Relaxed structures: P21/m MoTe2(001) on P-1 HfZrO4(110) [baddeleyite (110)]

5 cells of MoTe2(001) on 3 of HfZrO4(110), with [110] along [1-10]; the film is strained by +4.1% and −0.3% in the plane and −2.9% along its normal. The learned potential PET-MAD placed the film on the substrate, for up to three pairs of terminations. DFT then relaxed up to 6 Å on each side of the interface, with the rest of the substrate held and the rest of the film rigid, and the same atoms of each slab alone.

The interface (30 Hf, 20 Mo, 120 O, 40 Te and 30 Zr atoms), relaxed in r2SCAN+rVV10:
240
Lattice="0.8207 7.2366 0 -15.8839 0 0 0 0 43.2" pbc="T T F"
O -13.319 4.171 6.636
O -8.024 4.171 6.636
O -2.73 4.171 6.636
O -10.805 4.26 6.685
O -5.51 4.26 6.685
O -0.215 4.26 6.685
O -13.605 7.136 6.762
O -8.31 7.136 6.762
O -3.016 7.136 6.762
O -11.842 0.484 6.965
O -6.547 0.484 6.965
O -1.253 0.484 6.965
Zr -11.983 2.577 6.998
Zr -6.688 2.577 6.998
Zr -1.394 2.577 6.998
Hf -12.074 5.886 7.146
Hf -6.779 5.886 7.146
Hf -1.485 5.886 7.146
O -15.602 2.271 8.118
O -10.307 2.271 8.118
O -5.013 2.271 8.118
Hf -14.633 4.072 8.262
Hf -9.338 4.072 8.262
Hf -4.044 4.072 8.262
Zr -15.456 0.232 8.398
Zr -10.162 0.232 8.398
Zr -4.867 0.232 8.398
O -12.979 2.699 8.652
O -7.685 2.699 8.652
O -2.39 2.699 8.652
O -10.607 5.776 8.72
O -5.312 5.776 8.72
O -0.017 5.776 8.72
O -13.232 5.686 8.833
O -7.937 5.686 8.833
O -2.643 5.686 8.833
O -14.272 0.665 10.189
O -8.977 0.665 10.189
O -3.683 0.665 10.189
O -11.631 0.753 10.259
O -6.337 0.753 10.259
O -1.042 0.753 10.259
O -14.632 3.63 10.339
O -9.338 3.63 10.339
O -4.043 3.63 10.339
Zr -11.996 6.223 10.501
Zr -6.701 6.223 10.501
Zr -1.407 6.223 10.501
Hf -12.923 2.382 10.689
Hf -7.629 2.382 10.689
Hf -2.334 2.382 10.689
O -11.995 4.187 10.934
O -6.7 4.187 10.934
O -1.405 4.187 10.934
O -10.251 5.944 11.657
O -4.956 5.944 11.657
O 0.339 5.944 11.657
Hf -15.485 0.52 11.968
Hf -10.19 0.52 11.968
Hf -4.896 0.52 11.968
Zr -10.258 3.945 12.155
Zr -4.963 3.945 12.155
Zr 0.331 3.945 12.155
O -12.912 6.556 12.275
O -7.617 6.556 12.275
O -2.322 6.556 12.275
O -14.133 2.221 12.42
O -11.487 2.16 12.371
O -8.839 2.221 12.42
O -6.193 2.16 12.371
O -3.544 2.221 12.42
O -0.898 2.16 12.371
O -14.273 4.405 13.825
O -8.979 4.405 13.825
O -3.684 4.405 13.825
O -11.625 4.466 13.873
O -6.33 4.466 13.873
O -1.036 4.466 13.873
O -15.495 0.071 13.969
O -10.201 0.071 13.969
O -4.906 0.071 13.969
Zr -12.854 2.681 14.089
Zr -7.559 2.681 14.089
Zr -2.265 2.681 14.089
Hf -12.922 6.106 14.276
Hf -7.627 6.106 14.276
Hf -2.332 6.106 14.276
O -12.862 0.682 14.587
O -7.567 0.682 14.587
O -2.272 0.682 14.587
O -11.084 2.428 15.281
O -5.79 2.428 15.281
O -0.495 2.428 15.281
Hf -10.203 4.24 15.592
Hf -4.909 4.24 15.592
Hf 0.386 4.24 15.592
Zr -11.092 0.428 15.779
Zr -5.797 0.428 15.779
Zr -0.503 0.428 15.779
O -13.745 3.039 15.9
O -8.451 3.039 15.9
O -3.156 3.039 15.9
O -14.146 5.941 16.044
O -11.5 5.88 15.995
O -8.852 5.941 16.044
O -6.206 5.88 15.995
O -3.557 5.941 16.044
O -0.911 5.88 15.995
O -15.107 0.889 17.449
O -9.812 0.889 17.449
O -4.518 0.889 17.449
O -12.459 0.95 17.497
O -7.164 0.95 17.497
O -1.869 0.95 17.497
O -10.214 3.791 17.593
O -4.919 3.791 17.593
O 0.376 3.791 17.593
Zr -12.867 6.401 17.713
Zr -7.572 6.401 17.713
Zr -2.278 6.401 17.713
Hf -13.755 2.589 17.9
Hf -8.461 2.589 17.9
Hf -3.166 2.589 17.9
O -12.875 4.402 18.211
O -7.58 4.402 18.211
O -2.285 4.402 18.211
O -11.123 6.156 18.931
O -5.822 6.16 18.93
O -0.532 6.155 18.94
Hf -11.03 0.722 19.188
Hf -5.727 0.726 19.195
Hf -0.434 0.722 19.192
Zr -11.131 4.121 19.363
Zr -5.823 4.13 19.369
Zr -0.536 4.121 19.381
O -13.774 6.719 19.532
O -8.484 6.731 19.522
O -3.183 6.728 19.535
O -12.322 2.349 19.613
O -7.023 2.358 19.607
O -1.727 2.353 19.616
O -14.967 2.439 19.682
O -9.681 2.436 19.668
O -4.379 2.447 19.683
O -15.169 4.634 21.048
O -9.87 4.661 20.997
O -4.577 4.664 21.023
O -12.502 4.573 21.132
O -7.201 4.602 21.114
O -10.977 0.405 21.224
O -5.674 0.419 21.224
O -0.366 0.406 21.221
O -1.907 4.583 21.156
Zr -8.458 2.891 21.396
Zr -13.767 2.869 21.46
Zr -3.181 2.89 21.467
Hf -13.78 6.271 21.605
Hf -8.486 6.291 21.583
Hf -3.196 6.287 21.603
O -8.342 0.859 21.735
O -13.63 0.834 21.783
O -3.055 0.849 21.774
Hf -11.033 4.452 22.691
Hf -5.762 4.473 22.711
O -6.789 2.652 22.827
Hf -0.445 4.444 22.757
Zr -11.959 0.518 22.911
Zr -1.375 0.533 22.889
Zr -6.696 0.57 22.895
O -12.071 2.629 22.862
O -1.506 2.626 22.882
O -9.473 3.21 23.039
O -14.785 3.196 23.116
O -4.204 3.258 23.105
O -7.05 6.105 23.146
O -15.091 6.147 23.218
O -12.316 6.057 23.176
O -9.797 6.139 23.203
O -1.743 6.075 23.195
O -4.531 6.188 23.217
Te -13.457 1.786 25.875
Te -10.179 3.281 25.889
Te -6.755 4.64 25.893
Te -3.42 6.081 25.917
Te -0.963 0.402 26.023
Te -7.144 1.002 26.421
Te -3.836 2.435 26.502
Te -0.491 3.951 26.487
Te -13.067 5.377 26.509
Te -9.724 6.846 26.456
Mo -15.311 1.669 27.839
Mo -12.055 3.068 27.824
Mo -8.704 4.526 27.775
Mo -5.361 5.94 27.809
Mo -2.927 0.127 27.882
Mo -12.802 0.282 28.031
Mo -9.456 1.732 27.979
Mo -6.097 3.166 28.026
Mo -2.783 4.591 28.063
Mo 0.554 6.077 28.071
Te -5.145 0.86 29.34
Te -1.768 2.292 29.316
Te -14.31 3.789 29.328
Te -10.971 5.217 29.298
Te -7.642 6.671 29.274
Te -11.344 1.554 29.929
Te -8.041 3.01 29.901
Te -14.699 0.127 29.963
Te -4.705 4.437 29.963
Te -1.355 5.865 29.986
Te -3.385 1.443 32.669
Te -0.044 2.891 32.669
Te -12.587 4.338 32.669
Te -9.246 5.785 32.669
Te -5.906 7.233 32.669
Te -13.021 0.758 33.291
Te -9.68 2.206 33.291
Te -6.339 3.653 33.291
Te -2.998 5.1 33.291
Te 0.343 6.548 33.291
Mo -4.81 0.145 34.587
Mo -1.469 1.592 34.587
Mo -14.012 3.04 34.587
Mo -10.671 4.487 34.587
Mo -7.33 5.934 34.587
Mo -10.729 0.064 34.788
Mo -7.388 1.511 34.788
Mo -4.047 2.958 34.788
Mo -0.706 4.406 34.788
Mo -13.249 5.853 34.788
Te -15.067 0.902 36.123
Te -11.726 2.349 36.123
Te -8.385 3.796 36.123
Te -5.044 5.244 36.123
Te -1.703 6.691 36.123
Te -8.808 0.209 36.711
Te -5.467 1.656 36.711
Te -2.126 3.104 36.711
Te -14.669 4.551 36.711
Te -11.328 5.998 36.711

The strained slab of P21/m MoTe2(001) alone (20 Mo and 40 Te atoms), relaxed in r2SCAN+rVV10:
60
Lattice="0.8207 7.2366 0 -15.8839 0 0 0 0 24" pbc="T T F"
Te -0.865 0.262 6.565
Te -13.409 1.708 6.568
Te -10.068 3.152 6.564
Te -6.722 4.608 6.574
Te -3.383 6.055 6.569
Te -7.113 0.95 7.161
Te -3.774 2.4 7.158
Te -0.434 3.843 7.153
Te -12.976 5.289 7.156
Te -9.636 6.733 7.155
Mo -2.78 0.097 8.487
Mo -15.328 1.539 8.484
Mo -11.985 2.988 8.486
Mo -8.647 4.43 8.484
Mo -5.292 5.891 8.49
Mo -12.726 0.202 8.699
Mo -9.393 1.644 8.698
Mo -6.038 3.104 8.705
Mo -2.704 4.545 8.701
Mo 0.628 5.986 8.698
Te -5.048 0.802 9.988
Te -1.71 2.243 9.985
Te -14.255 3.689 9.984
Te -10.914 5.138 9.984
Te -7.574 6.585 9.984
Te -14.644 0.029 10.613
Te -11.303 1.478 10.618
Te -7.963 2.926 10.613
Te -4.616 4.378 10.622
Te -1.279 5.821 10.617
Te -3.306 1.341 13.376
Te 0.035 2.788 13.376
Te -12.508 4.235 13.376
Te -9.167 5.683 13.376
Te -5.826 7.13 13.376
Te -12.941 0.656 13.997
Te -9.6 2.103 13.997
Te -6.259 3.55 13.997
Te -2.918 4.998 13.997
Te 0.423 6.445 13.997
Mo -4.73 0.042 15.294
Mo -1.389 1.49 15.294
Mo -13.932 2.937 15.294
Mo -10.591 4.384 15.294
Mo -7.25 5.832 15.294
Mo -7.308 1.409 15.495
Mo -3.967 2.856 15.495
Mo -0.626 4.303 15.495
Mo -13.169 5.751 15.495
Mo -9.828 7.198 15.495
Te -14.987 0.799 16.83
Te -11.646 2.247 16.83
Te -8.305 3.694 16.83
Te -4.964 5.141 16.83
Te -1.623 6.589 16.83
Te -8.728 0.106 17.418
Te -5.387 1.554 17.418
Te -2.046 3.001 17.418
Te -14.589 4.448 17.418
Te -11.248 5.896 17.418

The interface (30 Hf, 20 Mo, 120 O, 40 Te and 30 Zr atoms), relaxed in r2SCAN+rVV10:
240
Lattice="0.8207 7.2366 0 -15.8839 0 0 0 0 43.2" pbc="T T F"
O -13.319 4.171 6.645
O -8.024 4.171 6.645
O -2.73 4.171 6.645
O -10.805 4.26 6.694
O -5.51 4.26 6.694
O -0.215 4.26 6.694
O -13.605 7.136 6.771
O -8.31 7.136 6.771
O -3.016 7.136 6.771
O -11.842 0.484 6.974
O -6.547 0.484 6.974
O -1.253 0.484 6.974
Zr -11.983 2.577 7.006
Zr -6.688 2.577 7.006
Zr -1.394 2.577 7.006
Hf -12.074 5.886 7.154
Hf -6.779 5.886 7.154
Hf -1.485 5.886 7.154
O -15.602 2.271 8.127
O -10.307 2.271 8.127
O -5.013 2.271 8.127
Hf -14.633 4.072 8.271
Hf -9.338 4.072 8.271
Hf -4.044 4.072 8.271
Zr -15.456 0.232 8.406
Zr -10.162 0.232 8.406
Zr -4.867 0.232 8.406
O -12.979 2.699 8.661
O -7.685 2.699 8.661
O -2.39 2.699 8.661
O -10.607 5.776 8.728
O -5.312 5.776 8.728
O -0.017 5.776 8.728
O -13.232 5.686 8.841
O -7.937 5.686 8.841
O -2.643 5.686 8.841
O -14.272 0.665 10.198
O -8.977 0.665 10.198
O -3.683 0.665 10.198
O -11.631 0.753 10.268
O -6.337 0.753 10.268
O -1.042 0.753 10.268
O -14.632 3.63 10.348
O -9.338 3.63 10.348
O -4.043 3.63 10.348
Zr -11.996 6.223 10.51
Zr -6.701 6.223 10.51
Zr -1.407 6.223 10.51
Hf -12.923 2.382 10.697
Hf -7.629 2.382 10.697
Hf -2.334 2.382 10.697
O -11.995 4.187 10.943
O -6.7 4.187 10.943
O -1.405 4.187 10.943
O -10.251 5.944 11.666
O -4.956 5.944 11.666
O 0.339 5.944 11.666
Hf -15.485 0.52 11.977
Hf -10.19 0.52 11.977
Hf -4.896 0.52 11.977
Zr -10.258 3.945 12.164
Zr -4.963 3.945 12.164
Zr 0.331 3.945 12.164
O -12.912 6.556 12.284
O -7.617 6.556 12.284
O -2.322 6.556 12.284
O -14.133 2.221 12.428
O -11.487 2.16 12.38
O -8.839 2.221 12.428
O -6.193 2.16 12.38
O -3.544 2.221 12.428
O -0.898 2.16 12.38
O -14.273 4.405 13.833
O -8.979 4.405 13.833
O -3.684 4.405 13.833
O -11.625 4.466 13.882
O -6.33 4.466 13.882
O -1.036 4.466 13.882
O -15.495 0.071 13.978
O -10.201 0.071 13.978
O -4.906 0.071 13.978
Zr -12.854 2.681 14.098
Zr -7.559 2.681 14.098
Zr -2.265 2.681 14.098
Hf -12.922 6.106 14.285
Hf -7.627 6.106 14.285
Hf -2.332 6.106 14.285
O -12.862 0.682 14.596
O -7.567 0.682 14.596
O -2.272 0.682 14.596
O -11.084 2.428 15.29
O -5.79 2.428 15.29
O -0.495 2.428 15.29
Hf -10.203 4.24 15.601
Hf -4.909 4.24 15.601
Hf 0.386 4.24 15.601
Zr -11.092 0.428 15.788
Zr -5.797 0.428 15.788
Zr -0.503 0.428 15.788
O -13.745 3.039 15.908
O -8.451 3.039 15.908
O -3.156 3.039 15.908
O -11.5 5.88 16.004
O -6.206 5.88 16.004
O -0.911 5.88 16.004
O -14.146 5.941 16.053
O -8.852 5.941 16.053
O -3.557 5.941 16.053
O -15.107 0.889 17.457
O -12.459 0.95 17.506
O -9.812 0.889 17.457
O -7.164 0.95 17.506
O -4.518 0.889 17.457
O -1.869 0.95 17.506
O -10.214 3.791 17.602
O -4.919 3.791 17.602
O 0.376 3.791 17.602
Zr -12.867 6.401 17.722
Zr -7.572 6.401 17.722
Zr -2.278 6.401 17.722
Hf -13.755 2.589 17.909
Hf -8.461 2.589 17.909
Hf -3.166 2.589 17.909
O -12.875 4.402 18.22
O -7.58 4.402 18.22
O -2.285 4.402 18.22
O -11.118 6.16 18.938
O -5.825 6.156 18.947
O -0.534 6.154 18.94
Hf -11.022 0.726 19.2
Hf -5.726 0.723 19.2
Hf -0.443 0.722 19.198
Zr -11.119 4.13 19.376
Zr -5.828 4.123 19.391
Zr -0.543 4.121 19.374
O -13.781 6.729 19.53
O -8.478 6.727 19.542
O -3.18 6.72 19.544
O -1.734 2.349 19.625
O -12.318 2.358 19.614
O -7.021 2.355 19.624
O -14.977 2.435 19.676
O -9.674 2.446 19.69
O -4.376 2.441 19.694
O -15.164 4.654 21.011
O -9.871 4.664 21.027
O -12.496 4.602 21.119
O -4.581 4.637 21.06
O -1.912 4.568 21.149
O -10.969 0.419 21.229
O -5.657 0.405 21.225
O -0.392 0.402 21.236
O -7.202 4.589 21.162
Zr -13.754 2.893 21.403
Zr -8.475 2.893 21.469
Zr -3.178 2.866 21.477
Hf -13.781 6.29 21.587
Hf -8.489 6.288 21.608
Hf -3.187 6.271 21.619
O -13.637 0.86 21.736
O -3.043 0.834 21.81
O -8.351 0.851 21.776
Hf -0.44 4.443 22.711
Hf -11.054 4.474 22.714
O -12.082 2.656 22.831
Hf -5.744 4.453 22.769
Zr -6.67 0.538 22.889
Zr -1.362 0.51 22.931
Zr -11.992 0.575 22.893
O -6.797 2.632 22.88
O -1.484 2.622 22.883
O -14.767 3.193 23.052
O -4.195 3.21 23.135
O -9.499 3.256 23.106
O -12.343 6.111 23.143
O -15.083 6.131 23.213
O -7.041 6.082 23.202
O -1.721 6.052 23.193
O -9.828 6.184 23.22
O -4.503 6.158 23.232
Te -2.992 1.954 25.881
Te 0.289 3.466 25.881
Te -12.141 4.801 25.9
Te -8.791 6.304 25.934
Te -6.346 0.56 26.011
Te -12.534 1.173 26.421
Te 0.747 7.021 26.428
Te -9.215 2.632 26.526
Te -5.886 4.118 26.49
Te -2.589 5.548 26.503
Mo -4.859 1.823 27.845
Mo -1.588 3.239 27.818
Mo -14.117 4.696 27.759
Mo -10.731 6.127 27.807
Mo -8.27 0.342 27.899
Mo -2.322 0.456 28.036
Mo -14.872 1.896 27.962
Mo -11.499 3.337 28.035
Mo -8.153 4.795 28.074
Mo -4.836 6.244 28.073
Te -10.537 1.042 29.348
Te -7.165 2.495 29.348
Te -3.823 3.952 29.337
Te -0.486 5.387 29.294
Te -13.047 6.842 29.259
Te -0.859 1.726 29.924
Te -13.452 3.184 29.889
Te -4.212 0.292 29.972
Te -10.099 4.618 29.96
Te -6.737 6.05 30.001
Te -12.11 0.151 32.688
Te -8.769 1.599 32.688
Te -5.428 3.046 32.688
Te -2.087 4.493 32.688
Te -14.63 5.941 32.688
Te -2.519 0.907 33.313
Te -15.062 2.354 33.313
Te -11.721 3.801 33.313
Te -8.38 5.249 33.313
Te -5.039 6.696 33.313
Mo -10.189 0.298 34.603
Mo -6.848 1.746 34.603
Mo -3.507 3.193 34.603
Mo -0.166 4.641 34.603
Mo -12.709 6.088 34.603
Mo -0.232 0.208 34.806
Mo -12.775 1.655 34.806
Mo -9.434 3.102 34.806
Mo -6.093 4.55 34.806
Mo -2.752 5.997 34.806
Te -4.569 1.052 36.143
Te -1.228 2.5 36.143
Te -13.771 3.947 36.143
Te -10.431 5.394 36.143
Te -7.09 6.842 36.143
Te -14.2 0.355 36.728
Te -10.858 1.803 36.728
Te -7.518 3.25 36.728
Te -4.177 4.697 36.728
Te -0.836 6.145 36.728

The strained slab of P21/m MoTe2(001) alone (20 Mo and 40 Te atoms), relaxed in r2SCAN+rVV10:
60
Lattice="0.8207 7.2366 0 -15.8839 0 0 0 0 24" pbc="T T F"
Te -6.28 0.425 6.564
Te -2.942 1.873 6.569
Te -15.484 3.322 6.563
Te -12.139 4.77 6.563
Te -8.799 6.22 6.566
Te -12.531 1.114 7.154
Te -9.188 2.562 7.155
Te -5.852 4.007 7.155
Te -2.509 5.454 7.154
Te -15.052 6.902 7.153
Mo -8.194 0.26 8.485
Mo -4.864 1.703 8.485
Mo -1.514 3.155 8.483
Mo -14.056 4.6 8.479
Mo -10.716 6.05 8.483
Mo -2.261 0.364 8.698
Mo -14.809 1.811 8.696
Mo -11.461 3.263 8.696
Mo -8.119 4.713 8.7
Mo -4.786 6.151 8.698
Te -10.469 0.963 9.981
Te -7.129 2.408 9.985
Te -3.788 3.852 9.982
Te -0.444 5.301 9.98
Te -12.989 6.75 9.98
Te -4.177 0.193 10.614
Te -0.837 1.644 10.613
Te -13.38 3.091 10.61
Te -10.037 4.54 10.614
Te -6.695 5.985 10.617
Te -12.06 0.053 13.374
Te -8.719 1.5 13.374
Te -5.378 2.948 13.374
Te -2.037 4.395 13.374
Te -14.58 5.842 13.374
Te -2.469 0.808 13.999
Te -15.012 2.256 13.999
Te -11.671 3.703 13.999
Te -8.331 5.15 13.999
Te -4.99 6.598 13.999
Mo -10.139 0.2 15.289
Mo -6.798 1.647 15.289
Mo -3.457 3.095 15.289
Mo -0.117 4.542 15.289
Mo -12.66 5.99 15.289
Mo -0.182 0.109 15.493
Mo -12.725 1.557 15.493
Mo -9.385 3.004 15.493
Mo -6.044 4.451 15.493
Mo -2.703 5.899 15.493
Te -4.52 0.954 16.83
Te -1.179 2.401 16.83
Te -13.722 3.849 16.83
Te -10.381 5.296 16.83
Te -7.04 6.743 16.83
Te -14.15 0.257 17.414
Te -10.809 1.704 17.414
Te -7.468 3.152 17.414
Te -4.127 4.599 17.414
Te -0.786 6.046 17.414
